Relaxed structures from a DFT study of the 180° domain wall on (10-10) in wurtzite Al0.917Ga0.083N

They can include metastable forms and reference structures, such as a clean host or a free molecule. Learned potentials proposed many of the starting structures, and made any amorphous part.

The alloy with the wall at one place (Al99Ga9N108), relaxed in r2SCAN+rVV10:
216
Lattice="9.9861 0 -0.0021 0 9.3273 -0.0003 -0.0058 1.5554 24.2959" pbc="T T T"
N 2.757 2.208 0.928
Al 4.671 2.241 0.945
N 2.752 5.393 0.927
Al 4.668 5.361 0.946
N 7.719 5.36 0.933
Al 9.639 5.361 0.945
N 2.737 8.462 0.945
N 7.732 8.46 0.934
Al 9.654 8.464 0.947
N 7.734 2.242 0.986
Al 9.649 2.238 0.955
Al 4.658 8.461 0.951
N 0.261 0.687 1.82
Al 2.148 0.682 1.809
N 5.252 0.686 1.819
Al 7.14 0.675 1.807
N 0.206 3.804 1.82
Ga 2.144 3.801 1.807
N 5.246 3.802 1.817
Al 7.139 3.811 1.807
N 0.253 6.909 1.819
Al 2.145 6.916 1.811
N 5.253 6.911 1.82
Al 7.142 6.912 1.805
N 7.757 0.646 3.589
N 2.737 0.687 3.61
Al 4.634 0.684 3.61
Al 9.649 0.685 3.614
Al 4.643 3.808 3.615
N 7.746 3.84 3.596
Al 9.637 3.805 3.622
N 2.746 6.909 3.61
Al 4.645 6.908 3.613
N 7.74 6.911 3.603
Al 9.638 6.909 3.614
N 2.755 3.804 3.655
N 0.249 2.246 4.505
Al 2.151 2.24 4.511
N 5.187 2.244 4.505
Ga 7.138 2.239 4.501
N 0.253 5.358 4.508
Al 2.15 5.363 4.512
N 5.243 5.358 4.51
Al 7.143 5.369 4.504
N 0.253 8.459 4.511
Al 2.153 8.46 4.508
N 5.241 8.461 4.503
Al 7.145 8.454 4.508
N 2.727 2.239 6.311
Al 4.623 2.243 6.301
N 7.775 2.212 6.326
Al 9.661 2.244 6.305
N 2.738 5.362 6.305
Al 4.636 5.362 6.3
N 7.755 5.393 6.284
Al 9.651 5.36 6.302
N 2.748 8.464 6.303
Al 4.648 8.459 6.296
N 7.739 8.46 6.302
Al 9.64 8.461 6.301
N 0.245 0.683 7.201
Al 2.138 0.684 7.197
N 5.257 0.692 7.156
Al 7.151 0.679 7.206
N 0.251 3.804 7.203
Al 2.151 3.804 7.2
N 5.182 3.8 7.2
Ga 7.136 3.806 7.21
N 0.252 6.913 7.203
Al 2.151 6.913 7.2
N 5.241 6.909 7.2
Al 7.144 6.915 7.204
N 2.689 0.688 8.998
Ga 4.643 0.69 8.999
N 7.737 0.688 9.003
Al 9.642 0.688 8.996
N 2.737 3.803 8.996
Al 4.636 3.808 9.004
N 7.76 3.807 9.046
Al 9.652 3.805 9
N 2.746 6.909 8.991
Al 4.649 6.902 8.995
N 7.741 6.905 8.996
Al 9.642 6.908 8.994
N 0.241 2.242 9.895
Al 7.152 2.246 9.898
Al 2.134 2.253 9.881
N 5.263 2.284 9.909
N 0.254 5.362 9.893
Al 2.15 5.359 9.888
N 5.242 5.355 9.894
Al 7.141 5.361 9.901
N 5.262 8.425 9.911
N 0.238 8.46 9.901
Al 2.135 8.452 9.884
Al 7.152 8.458 9.893
N 7.739 2.247 11.697
Al 9.626 2.243 11.689
N 2.776 2.282 11.653
Al 4.66 2.253 11.699
N 2.758 5.359 11.681
Al 4.647 5.356 11.697
N 7.747 5.359 11.697
Al 9.638 5.362 11.687
N 2.769 8.424 11.661
Al 4.655 8.455 11.699
N 7.74 8.458 11.692
Al 9.627 8.458 11.699
N 0.256 3.8 12.514
Al 2.171 3.808 12.545
Ga 2.174 10.021 12.543
N 5.236 3.806 12.565
Al 7.154 3.803 12.563
N 0.24 6.909 12.564
Al 2.161 6.9 12.557
N 5.233 6.905 12.567
Al 7.152 6.908 12.564
N 0.181 10.018 12.575
N 5.231 10.017 12.555
Al 7.157 10.016 12.56
N 2.313 3.797 14.418
Al 5.321 3.801 14.444
N 7.246 3.8 14.446
Al 0.333 6.918 14.445
N 2.256 6.909 14.438
Al 5.325 6.912 14.445
N 7.243 6.912 14.443
Al 5.324 10.015 14.438
N 7.241 10.015 14.441
Ga 0.319 3.798 14.451
Al 0.323 10.011 14.45
N 2.238 10.021 14.478
Al 2.851 2.247 15.31
N 4.741 2.24 15.309
Al 7.819 2.241 15.308
N 9.703 2.209 15.341
Al 2.852 5.355 15.295
N 4.741 5.36 15.314
Al 7.824 5.359 15.306
N 9.707 5.394 15.332
Al 2.842 8.461 15.304
N 4.732 8.464 15.313
Al 7.834 8.463 15.302
N 9.721 8.461 15.314
Al 0.345 2.24 17.122
N 2.241 2.245 17.105
Al 5.336 2.24 17.105
N 7.232 2.245 17.111
N 2.225 5.32 17.078
Al 0.335 5.358 17.118
Al 5.35 5.354 17.104
N 7.244 5.351 17.11
Al 0.333 8.466 17.114
N 2.226 8.498 17.087
Al 5.348 8.47 17.105
N 7.244 8.467 17.103
Al 2.828 3.795 17.998
N 4.723 3.801 17.958
Al 7.841 3.797 17.994
N 9.739 3.798 18.002
Ga 2.844 6.908 18.003
N 4.798 6.91 18.003
Al 7.829 6.911 18
N 9.733 6.911 18.01
Al 2.836 10.024 18
N 4.739 10.016 18.001
Al 7.83 10.019 18
N 9.729 10.018 18.01
Al 0.339 3.8 19.805
N 2.244 3.801 19.798
Ga 5.34 3.8 19.8
N 7.294 3.8 19.799
Al 0.33 6.913 19.81
N 2.223 6.912 19.842
Al 5.346 6.917 19.806
N 7.245 6.911 19.797
Al 0.34 10.014 19.804
N 2.24 10.014 19.794
Al 5.333 10.011 19.796
N 7.235 10.016 19.792
Al 2.829 2.24 20.687
N 4.719 2.207 20.71
Al 7.847 2.234 20.683
N 9.743 2.242 20.7
Al 2.829 5.354 20.698
N 4.72 5.393 20.711
Al 7.848 5.363 20.685
N 9.741 5.354 20.705
Al 2.841 8.47 20.695
N 4.74 8.464 20.695
Al 7.832 8.467 20.689
N 9.728 8.467 20.7
Al 0.354 2.241 22.503
N 2.241 2.24 22.485
Al 5.325 2.235 22.499
N 7.211 2.203 22.459
Al 0.353 5.358 22.508
N 2.242 5.356 22.498
Al 5.326 5.363 22.499
N 7.211 5.394 22.46
Al 0.344 8.464 22.5
N 2.235 8.468 22.488
Al 5.336 8.466 22.497
N 7.227 8.466 22.482
Ga 7.801 3.799 23.345
Al 2.832 6.917 23.35
Al 2.829 3.795 23.35
N 4.756 3.799 23.354
N 9.794 3.798 23.377
N 4.751 6.916 23.362
Al 7.816 6.92 23.352
N 9.739 6.911 23.362
Al 2.825 10.016 23.36
N 4.744 10.013 23.368
Al 7.822 10.009 23.354
N 9.743 10.018 23.362

The alloy with the wall at one place (Al99Ga9N108), relaxed in r2SCAN+rVV10:
216
Lattice="9.9861 0 0.0025 0 9.3273 -0.0003 0.0055 1.5554 24.296" pbc="T T T"
N 2.731 2.249 0.943
Al 4.651 2.25 0.948
N 7.723 2.245 0.942
Al 9.643 2.252 0.947
Al 9.643 5.347 0.942
N 7.723 5.354 0.94
N 2.731 8.461 0.941
Al 4.657 8.463 0.948
N 7.664 8.463 0.927
N 2.751 5.353 0.982
Al 4.663 5.35 0.951
Ga 9.656 8.464 0.954
N 0.269 0.73 1.839
Al 2.154 0.691 1.802
N 5.236 0.697 1.812
Al 7.123 0.695 1.802
N 0.249 3.8 1.815
Al 2.141 3.797 1.807
N 5.25 3.796 1.818
Al 7.137 3.799 1.803
N 0.27 6.869 1.836
Al 2.156 6.91 1.816
N 5.239 6.906 1.818
Al 7.127 6.905 1.805
N 2.759 0.653 3.592
Al 4.649 0.692 3.609
N 7.725 0.69 3.6
Al 9.618 0.691 3.618
N 2.757 3.834 3.591
Al 4.65 3.802 3.614
N 7.725 3.803 3.602
Al 9.621 3.806 3.611
N 2.743 6.912 3.618
Al 4.639 6.905 3.612
N 7.737 6.906 3.601
Al 9.632 6.901 3.621
N 0.187 2.249 4.509
Ga 2.139 2.244 4.507
N 5.235 2.245 4.509
Al 7.14 2.247 4.499
N 0.245 5.35 4.507
Al 2.147 5.36 4.505
N 5.239 5.357 4.509
Al 7.14 5.355 4.498
N 0.233 8.464 4.499
Al 2.134 8.458 4.499
N 5.258 8.461 4.466
Al 7.15 8.461 4.496
N 2.757 2.245 6.348
Al 9.624 2.25 6.312
Al 4.653 2.252 6.31
N 7.727 2.25 6.295
Al 4.644 5.347 6.303
N 7.737 5.349 6.29
Al 9.636 5.35 6.302
N 2.74 5.353 6.299
N 2.682 8.464 6.302
Ga 4.636 8.464 6.306
N 7.732 8.463 6.298
Al 9.637 8.463 6.304
N 0.237 0.695 7.193
Al 2.131 0.693 7.202
N 5.254 0.724 7.229
Al 7.143 0.696 7.184
N 0.244 3.8 7.198
Al 2.143 3.805 7.199
N 5.24 3.803 7.202
Al 7.136 3.803 7.188
N 0.238 6.904 7.192
Al 2.132 6.9 7.191
N 5.252 6.872 7.224
Al 7.145 6.9 7.182
N 2.738 0.692 8.995
Al 4.629 0.698 9.014
N 7.761 0.73 8.966
Al 9.643 0.696 8.999
N 2.75 3.804 8.99
Al 4.641 3.8 9.001
N 7.741 3.802 8.983
Al 9.632 3.802 9.001
N 2.739 6.903 8.982
Al 4.629 6.901 9.009
N 7.761 6.867 8.965
Al 9.644 6.901 8.998
Ga 7.167 8.462 9.847
N 0.233 2.25 9.859
N 5.229 2.249 9.869
Al 2.152 2.253 9.851
Al 7.152 2.255 9.854
Al 7.146 5.345 9.856
N 0.241 5.351 9.865
Al 2.159 5.352 9.862
N 5.224 5.352 9.87
N 0.23 8.463 9.856
Al 2.155 8.458 9.851
N 5.172 8.461 9.881
Al 0.326 2.251 11.742
N 2.241 2.284 11.724
Al 5.341 2.253 11.747
N 7.262 2.251 11.732
Al 0.336 5.353 11.746
N 2.257 5.353 11.742
Al 5.327 5.354 11.749
N 7.249 5.351 11.733
N 2.239 8.426 11.726
Al 0.324 8.459 11.742
Al 5.33 8.456 11.755
N 7.245 8.46 11.784
Al 2.848 3.807 12.608
N 4.74 3.799 12.618
Al 7.839 3.803 12.603
N 9.728 3.803 12.619
Al 2.845 6.9 12.607
N 4.732 6.905 12.617
Al 7.84 6.894 12.604
N 9.729 6.904 12.619
Ga 2.85 10.019 12.605
N 4.788 10.022 12.617
Al 7.841 10.029 12.605
N 9.734 10.019 12.618
Al 0.348 3.8 14.411
N 2.247 3.8 14.407
Al 5.342 3.799 14.413
N 7.241 3.802 14.401
Al 0.361 6.902 14.409
N 2.257 6.905 14.408
Al 5.331 6.903 14.413
N 7.223 6.865 14.386
Al 0.351 10.024 14.414
Al 5.344 10.024 14.42
N 7.235 10.058 14.394
N 2.239 10.022 14.452
N 4.741 2.249 15.307
N 9.738 2.249 15.31
Al 2.843 2.253 15.31
Al 7.838 2.26 15.301
N 4.742 5.348 15.305
Al 7.835 5.345 15.304
Al 2.841 5.35 15.306
N 9.738 5.354 15.306
Al 2.843 8.459 15.309
N 4.745 8.466 15.299
Ga 7.842 8.456 15.297
N 9.792 8.46 15.309
Al 0.359 2.253 17.097
N 2.257 2.252 17.103
Al 5.329 2.25 17.102
N 7.225 2.284 17.081
Al 5.341 5.349 17.096
Al 0.346 5.352 17.097
N 2.244 5.351 17.099
N 7.244 5.355 17.101
N 7.209 8.426 17.126
Al 0.371 8.459 17.103
N 2.264 8.461 17.107
Al 5.32 8.465 17.099
Al 2.844 3.803 17.999
N 4.744 3.804 18.003
Al 7.836 3.807 18
N 9.737 3.8 17.998
Al 2.835 6.902 17.999
N 4.724 6.902 17.96
Al 7.851 6.897 17.999
N 9.749 6.909 17.995
Al 2.843 10.023 17.999
N 4.745 10.021 18.003
Ga 7.844 10.023 18.006
N 9.796 10.019 17.998
Al 0.346 3.798 19.789
N 2.245 3.796 19.789
Al 5.338 3.794 19.797
N 7.242 3.8 19.794
Al 0.345 6.907 19.793
N 2.25 6.907 19.797
Ga 5.346 6.908 19.799
N 7.3 6.905 19.799
Al 0.357 10.022 19.8
N 2.253 10.025 19.793
Al 5.329 10.026 19.803
N 7.225 10.021 19.845
Al 2.845 2.249 20.688
N 4.741 2.25 20.697
N 9.738 2.248 20.689
Al 7.839 2.252 20.696
Al 2.838 5.346 20.682
N 4.73 5.317 20.719
Al 7.851 5.345 20.691
N 9.745 5.35 20.69
Al 2.837 8.469 20.681
N 4.726 8.497 20.719
Al 7.851 8.465 20.694
N 9.745 8.466 20.684
N 2.243 2.247 22.486
Al 5.34 2.248 22.496
Al 0.351 2.252 22.486
N 7.229 2.253 22.487
Al 0.338 5.349 22.492
N 2.222 5.314 22.465
Al 5.356 5.346 22.503
N 7.246 5.349 22.484
Al 0.338 8.462 22.484
N 2.221 8.503 22.465
Al 5.353 8.47 22.502
N 7.24 8.462 22.482
Ga 2.824 6.909 23.345
Al 7.813 10.022 23.348
N 9.726 10.023 23.314
Al 2.837 3.793 23.358
N 4.757 3.799 23.365
Al 7.826 3.796 23.358
N 9.746 3.796 23.363
N 4.817 6.907 23.372
Al 7.821 6.909 23.354
N 9.747 6.909 23.356
Al 2.838 10.025 23.356
N 4.758 10.02 23.363

The alloy with the wall at one place (Al99Ga9N108), relaxed in r2SCAN+rVV10:
216
Lattice="9.9861 0 0 0 9.3273 0 0.0115 1.5547 24.296" pbc="T T T"
N 2.729 2.249 0.942
N 7.722 2.245 0.943
Al 4.65 2.25 0.947
Al 9.641 2.253 0.946
Al 9.642 5.347 0.942
N 7.722 5.355 0.941
N 2.729 8.461 0.94
Al 4.656 8.463 0.947
N 7.662 8.464 0.928
N 2.749 5.353 0.981
Al 4.662 5.351 0.95
Ga 9.655 8.464 0.953
N 0.267 0.731 1.841
Al 2.152 0.691 1.801
N 5.235 0.698 1.81
Al 7.121 0.696 1.802
N 0.247 3.8 1.817
Al 2.138 3.798 1.805
N 5.249 3.797 1.816
Al 7.135 3.8 1.803
N 0.268 6.87 1.838
Al 2.154 6.911 1.815
N 5.237 6.906 1.816
Al 7.125 6.905 1.804
N 2.757 0.654 3.591
Al 4.649 0.693 3.608
N 7.723 0.691 3.6
Al 9.617 0.692 3.62
N 2.755 3.834 3.59
Al 4.649 3.802 3.612
N 7.723 3.803 3.604
Al 9.62 3.807 3.613
N 2.74 6.912 3.616
Al 4.639 6.905 3.611
N 7.736 6.906 3.602
Al 9.631 6.902 3.622
N 0.183 2.249 4.513
Ga 2.133 2.244 4.5
N 5.233 2.246 4.505
Al 7.136 2.247 4.495
N 0.242 5.35 4.51
Al 2.141 5.36 4.498
N 5.237 5.356 4.505
Al 7.135 5.356 4.495
N 0.229 8.465 4.503
Al 2.128 8.459 4.493
N 5.257 8.461 4.46
Al 7.146 8.461 4.492
N 2.761 2.246 6.343
N 7.732 2.25 6.294
Al 9.618 2.249 6.321
Al 4.644 2.254 6.31
Al 4.635 5.346 6.304
N 2.743 5.352 6.294
N 7.742 5.351 6.289
Al 9.63 5.351 6.31
N 2.686 8.465 6.295
Ga 4.628 8.464 6.302
N 7.736 8.463 6.297
Al 9.631 8.464 6.314
N 0.225 0.695 7.179
Al 2.146 0.694 7.175
N 5.238 0.724 7.187
Al 7.151 0.696 7.161
N 0.233 3.8 7.176
Al 2.155 3.806 7.172
N 5.229 3.804 7.173
Al 7.148 3.803 7.164
N 0.226 6.905 7.176
Al 2.147 6.9 7.163
N 5.234 6.873 7.184
Al 7.151 6.902 7.158
N 7.242 0.727 9.037
N 2.256 3.806 9.048
N 7.252 3.802 9.044
N 2.267 6.903 9.04
N 7.242 6.873 9.033
Al 0.344 0.698 9.06
N 2.264 0.693 9.052
Al 5.326 0.698 9.062
Al 0.336 3.801 9.058
Al 5.329 3.802 9.055
Al 0.346 6.902 9.056
Al 5.326 6.901 9.059
N 9.732 2.248 9.924
Al 2.848 2.253 9.906
N 4.738 2.252 9.929
Al 7.844 2.257 9.911
N 4.737 5.35 9.929
Al 7.843 5.346 9.913
Al 2.847 5.353 9.915
N 9.735 5.354 9.928
Al 2.848 8.458 9.905
N 4.744 8.463 9.923
Ga 7.849 8.463 9.916
N 9.788 8.463 9.926
Al 0.341 2.251 11.721
N 2.232 2.285 11.693
Al 5.356 2.254 11.717
N 7.254 2.252 11.71
Al 0.351 5.354 11.723
N 2.249 5.354 11.715
Al 5.344 5.353 11.722
N 7.243 5.352 11.709
N 2.243 8.426 11.697
Al 0.354 8.46 11.731
Al 5.346 8.457 11.723
N 7.236 8.46 11.763
Al 2.844 3.807 12.611
N 4.748 3.799 12.614
Al 7.836 3.804 12.611
N 9.736 3.803 12.616
Al 2.846 6.899 12.612
N 4.743 6.905 12.611
Al 7.839 6.896 12.612
N 9.739 6.906 12.617
Ga 2.853 10.022 12.609
N 4.8 10.023 12.61
Al 7.838 10.028 12.613
N 9.744 10.019 12.616
Al 0.347 3.801 14.408
N 2.249 3.8 14.406
Al 5.341 3.799 14.408
N 7.242 3.803 14.404
Al 0.36 6.901 14.407
N 2.259 6.905 14.408
Al 5.331 6.904 14.407
N 7.225 6.865 14.388
Al 0.351 10.026 14.412
Al 5.344 10.024 14.414
N 7.237 10.059 14.397
N 2.241 10.022 14.451
N 4.742 2.249 15.305
N 9.739 2.25 15.309
Al 2.846 2.254 15.31
Al 7.84 2.26 15.304
N 4.743 5.349 15.304
Al 7.837 5.346 15.307
Al 2.844 5.351 15.307
N 9.74 5.354 15.305
Al 2.846 8.46 15.309
N 4.747 8.467 15.297
Ga 7.845 8.457 15.301
N 9.795 8.46 15.308
Al 0.36 2.253 17.098
N 2.258 2.253 17.102
Al 5.33 2.25 17.101
N 7.226 2.284 17.083
Al 0.347 5.352 17.098
N 2.245 5.351 17.099
Al 5.341 5.35 17.095
N 7.244 5.355 17.102
N 7.21 8.427 17.127
Al 0.372 8.459 17.104
N 2.266 8.462 17.106
Al 5.321 8.465 17.098
Al 2.845 3.803 17.999
N 4.745 3.804 18.003
Al 7.837 3.807 18.001
N 9.738 3.8 17.997
Al 2.836 6.903 17.998
N 4.725 6.903 17.96
Al 7.851 6.897 18
N 9.75 6.909 17.993
Al 2.844 10.023 17.999
N 4.746 10.022 18.002
Ga 7.845 10.024 18.007
N 9.797 10.02 17.997
Al 0.346 3.799 19.79
N 2.245 3.796 19.788
Al 5.339 3.794 19.797
N 7.242 3.801 19.795
Al 0.345 6.907 19.794
N 2.25 6.907 19.797
Ga 5.346 6.909 19.798
N 7.3 6.906 19.799
Al 0.357 10.023 19.8
N 2.254 10.025 19.793
Al 5.329 10.027 19.802
N 7.225 10.021 19.845
Al 2.845 2.249 20.688
N 9.738 2.249 20.687
N 4.741 2.25 20.696
Al 7.839 2.253 20.697
Al 2.838 5.346 20.681
N 4.73 5.318 20.719
Al 7.851 5.346 20.692
N 9.745 5.35 20.689
Al 2.837 8.47 20.68
N 4.726 8.497 20.718
Al 7.851 8.466 20.695
N 9.745 8.466 20.682
N 2.242 2.247 22.486
Al 5.34 2.248 22.495
Al 0.35 2.253 22.487
N 7.229 2.253 22.487
Al 0.338 5.349 22.493
N 2.221 5.314 22.465
Al 5.355 5.346 22.502
N 7.245 5.349 22.484
Al 0.337 8.463 22.485
N 2.22 8.504 22.464
Al 5.353 8.47 22.501
N 7.24 8.462 22.483
Ga 2.823 6.91 23.343
Al 7.813 10.022 23.348
N 9.726 10.023 23.313
Al 2.836 3.793 23.357
N 4.756 3.8 23.364
Al 7.826 3.797 23.359
N 9.745 3.796 23.361
N 4.816 6.908 23.371
Al 7.82 6.909 23.355
N 9.746 6.909 23.355
Al 2.837 10.026 23.355
N 4.758 10.021 23.362

The alloy with the wall at one place (Al99Ga9N108), relaxed in r2SCAN+rVV10:
216
Lattice="9.9861 0 0 0 9.3273 0 0.0115 1.5547 24.296" pbc="T T T"
N 2.742 2.249 0.946
N 7.734 2.245 0.946
Al 9.654 2.253 0.949
Al 9.654 5.347 0.944
N 7.734 5.355 0.944
N 2.742 8.461 0.944
N 7.675 8.464 0.931
Al 4.663 2.25 0.951
N 2.762 5.353 0.985
Al 4.675 5.351 0.954
Al 4.669 8.463 0.951
Ga 9.667 8.464 0.955
N 0.28 0.731 1.844
Al 2.166 0.692 1.806
N 5.247 0.697 1.814
Al 7.134 0.695 1.806
N 0.26 3.8 1.819
Al 2.152 3.798 1.81
N 5.262 3.797 1.82
Al 7.148 3.8 1.807
N 0.281 6.869 1.84
Al 2.167 6.911 1.82
N 5.25 6.906 1.821
Al 7.138 6.905 1.809
N 2.77 0.653 3.595
Al 4.661 0.693 3.611
N 7.737 0.691 3.603
Al 9.629 0.692 3.62
N 2.768 3.834 3.595
Al 4.662 3.803 3.615
N 7.737 3.803 3.606
Al 9.633 3.807 3.613
N 2.754 6.912 3.621
Al 4.651 6.905 3.614
N 7.749 6.906 3.605
Al 9.643 6.902 3.623
N 0.199 2.249 4.514
Ga 2.151 2.244 4.511
N 5.247 2.245 4.51
Al 7.153 2.247 4.503
N 0.257 5.35 4.513
Al 2.159 5.36 4.509
N 5.251 5.357 4.51
Al 7.152 5.356 4.503
N 0.244 8.465 4.504
Al 2.145 8.459 4.503
N 5.269 8.461 4.468
Al 7.162 8.461 4.501
Al 9.634 2.25 6.314
Al 4.664 2.253 6.309
N 7.739 2.251 6.299
Al 4.654 5.347 6.302
N 7.749 5.35 6.294
N 2.752 5.354 6.303
Al 9.647 5.35 6.305
N 2.693 8.465 6.306
Ga 4.646 8.464 6.306
N 7.744 8.463 6.302
Al 9.647 8.464 6.306
N 2.769 2.245 6.351
N 0.248 0.695 7.202
Al 2.144 0.694 7.21
N 5.267 0.725 7.226
Al 7.159 0.696 7.195
N 0.256 3.8 7.205
Al 2.158 3.806 7.207
N 5.253 3.804 7.202
Al 7.151 3.803 7.197
N 0.249 6.906 7.199
Al 2.145 6.9 7.199
N 5.265 6.871 7.222
Al 7.16 6.901 7.191
N 2.741 0.692 9.001
Al 4.643 0.701 9.002
N 7.767 0.728 8.977
Al 9.659 0.695 9.003
N 2.755 3.806 8.995
Al 4.658 3.802 8.996
N 7.748 3.801 8.99
Al 9.65 3.801 9.001
N 2.743 6.902 8.989
Al 4.643 6.897 8.999
N 7.766 6.871 8.974
Al 9.658 6.904 8.999
N 0.259 2.249 9.899
N 5.251 2.249 9.89
Al 2.154 2.254 9.882
Al 7.148 2.254 9.882
Al 7.148 5.347 9.885
N 0.26 5.352 9.897
Al 2.156 5.352 9.89
N 5.248 5.352 9.896
N 0.253 8.463 9.899
Al 2.153 8.457 9.881
N 5.193 8.462 9.887
Ga 7.14 8.462 9.882
Al 9.635 2.25 11.696
N 2.779 2.288 11.661
Al 4.665 2.253 11.691
N 7.744 2.251 11.677
N 2.76 5.352 11.685
Al 4.651 5.352 11.695
N 7.754 5.353 11.677
Al 9.646 5.355 11.696
N 2.768 8.423 11.665
Al 4.651 8.459 11.697
N 7.761 8.459 11.729
Al 9.645 8.459 11.705
Al 7.154 6.896 12.55
Ga 2.184 10.022 12.547
N 0.243 3.8 12.562
Al 2.165 3.808 12.556
N 5.246 3.803 12.56
Al 7.164 3.804 12.552
N 0.252 6.905 12.564
Al 2.171 6.897 12.557
N 5.236 6.906 12.554
N 0.194 10.023 12.578
N 5.235 10.018 12.55
Al 7.161 10.027 12.551
Al 0.341 3.799 14.443
N 2.262 3.801 14.436
Al 5.341 3.8 14.44
N 7.263 3.803 14.432
Al 0.356 6.903 14.444
N 2.277 6.905 14.437
Al 5.328 6.903 14.438
N 7.243 6.866 14.42
Al 5.328 10.024 14.436
N 7.243 10.058 14.425
Al 0.347 10.026 14.452
N 2.26 10.022 14.482
N 9.739 2.249 15.319
Al 2.857 2.257 15.308
N 4.743 2.251 15.308
Al 7.849 2.259 15.3
N 4.745 5.348 15.309
Al 7.851 5.346 15.305
Al 2.856 5.35 15.303
N 9.742 5.354 15.312
Al 2.858 8.457 15.308
N 4.748 8.465 15.302
Ga 7.852 8.459 15.296
N 9.792 8.46 15.318
Al 5.341 2.25 17.108
Al 0.371 2.254 17.109
N 2.267 2.253 17.106
N 7.234 2.284 17.085
Al 0.359 5.352 17.108
N 2.255 5.351 17.102
Al 5.354 5.35 17.103
N 7.254 5.355 17.105
N 7.218 8.427 17.13
Al 0.383 8.459 17.115
N 2.274 8.461 17.11
Al 5.332 8.466 17.105
Al 2.854 3.803 18.001
N 4.755 3.804 18.005
Al 7.845 3.807 18.003
N 9.747 3.8 18.001
Al 2.844 6.902 18.001
N 4.734 6.903 17.962
Al 7.859 6.898 18.002
N 9.759 6.909 17.998
Al 2.852 10.023 18.001
N 4.755 10.022 18.005
Ga 7.853 10.024 18.008
N 9.806 10.02 18.002
Al 0.357 3.799 19.795
N 2.256 3.796 19.792
Al 5.349 3.794 19.8
N 7.253 3.8 19.798
Al 0.355 6.907 19.799
N 2.26 6.907 19.801
Ga 5.357 6.909 19.802
N 7.31 6.906 19.803
Al 0.367 10.023 19.805
N 2.264 10.025 19.797
Al 5.34 10.027 19.806
N 7.235 10.022 19.849
Al 2.856 2.249 20.691
N 9.749 2.249 20.691
N 4.751 2.25 20.699
Al 7.849 2.253 20.7
Al 2.848 5.346 20.685
N 4.741 5.318 20.722
Al 7.861 5.346 20.695
N 9.755 5.35 20.693
Al 2.848 8.47 20.684
N 4.737 8.497 20.721
Al 7.862 8.466 20.698
N 9.756 8.466 20.686
N 2.253 2.247 22.49
Al 5.351 2.249 22.499
Al 0.362 2.253 22.49
N 7.24 2.253 22.491
Al 0.349 5.349 22.496
N 2.232 5.314 22.469
Al 5.367 5.346 22.505
N 7.256 5.349 22.488
Al 0.349 8.463 22.488
N 2.232 8.504 22.468
Al 5.364 8.47 22.505
N 7.251 8.462 22.486
Ga 2.835 6.91 23.348
N 9.737 10.023 23.316
Al 2.848 3.793 23.361
N 4.768 3.8 23.368
Al 7.837 3.797 23.362
N 9.757 3.797 23.364
N 4.828 6.908 23.374
Al 7.832 6.909 23.358
N 9.758 6.909 23.358
Al 2.849 10.026 23.359
N 4.769 10.021 23.365
Al 7.824 10.022 23.352
